Relaxed structures: Cd0.5625Mg0.4375Se/MgS0.5Te0.5 on GaSb(001)

Each layer is strained to the substrate's lattice, and an alloy is one quasirandom cell.

A superlattice of the two layers (Cd13Mg35S14Se24Te10), relaxed in r2SCAN:
96
Lattice="8.6394 0 0 0 8.6394 0 0 0 35.445" pbc="T T T"
Cd 8.586 0.001 0.649
Cd 8.63 4.32 0.562
Cd 4.373 0.099 0.736
Mg 4.334 4.143 0.674
Se 2.185 4.344 2.095
Se 6.459 4.286 2.147
Se 2.134 8.616 2.193
Se 6.51 0.016 2.308
Mg 6.475 6.427 3.622
Mg 2.161 6.451 3.612
Cd 2.131 2.19 3.675
Mg 6.505 2.198 3.67
Se 4.375 2.219 5.133
Se 0 6.404 5.057
Se 4.316 6.408 5.056
Se 8.581 2.22 5.185
Mg 4.333 4.336 6.612
Mg 8.624 4.349 6.635
Cd 4.338 8.612 6.574
Cd 8.617 8.595 6.598
Se 2.165 4.324 8.02
Se 6.472 4.387 8.08
Se 2.167 8.63 8.117
Se 6.468 8.582 8.18
Cd 2.168 2.19 9.62
Cd 6.466 2.194 9.619
Cd 2.169 6.444 9.638
Mg 6.466 6.453 9.636
Se 4.37 6.403 11.144
Se 8.586 6.46 11.11
Se 0 2.18 11.165
Se 4.314 2.224 11.202
Cd 4.311 8.614 12.636
Mg 4.326 4.337 12.695
Cd 8.619 4.339 12.73
Cd 0.004 8.622 12.667
Se 6.408 4.333 14.238
Se 2.216 4.391 14.194
Se 2.168 8.572 14.217
Se 6.467 8.628 14.202
Mg 6.452 2.135 15.616
Cd 2.198 2.171 15.68
Mg 2.169 6.471 15.733
Mg 6.463 6.509 15.661
Se 8.563 2.136 17.083
Se 8.606 6.509 17.121
Se 4.406 2.126 17.189
Se 4.347 6.511 17.161
Mg 4.488 4.327 18.548
Mg 8.476 4.295 18.469
Mg 8.628 0.034 18.582
Mg 4.328 8.628 18.675
S 2.12 0.035 19.912
S 6.517 0.024 19.909
Te 2.128 4.282 20.003
S 6.516 4.295 19.96
Mg 6.63 6.502 21.152
Mg 6.497 2.13 21.269
Mg 1.99 6.692 21.358
Mg 2.145 1.941 21.49
S 4.388 2.078 22.655
S 8.568 2.081 22.667
S 8.563 6.553 22.69
Te 4.379 6.559 22.751
Mg 8.621 4.308 23.854
Mg 8.443 0.011 24.075
Mg 4.333 4.104 24.057
Mg 4.515 0.227 24.289
Te 2.096 0.074 25.671
S 6.549 0.072 25.68
Te 2.093 4.251 25.661
Te 6.546 4.253 25.691
Mg 6.483 6.676 27.082
Mg 6.683 1.96 27.286
Mg 2.161 6.48 27.288
Mg 1.961 2.161 27.492
Te 4.386 2.095 28.872
S 8.568 2.092 28.896
Te 4.391 6.549 28.909
Te 8.569 6.551 28.909
Mg 8.415 4.127 30.285
Mg 8.63 0.204 30.513
Mg 4.533 4.305 30.505
Mg 4.329 0.026 30.712
Te 2.086 4.257 31.821
S 2.098 0.086 31.896
S 6.547 0.08 31.908
S 6.555 4.251 31.906
Mg 6.685 6.494 33.062
Mg 1.953 6.649 33.209
Mg 6.495 2.153 33.306
Mg 2.155 2.02 33.442
S 8.609 2.125 34.635
S 4.356 2.173 34.645
Te 4.358 6.458 34.574
S 8.594 6.518 34.611
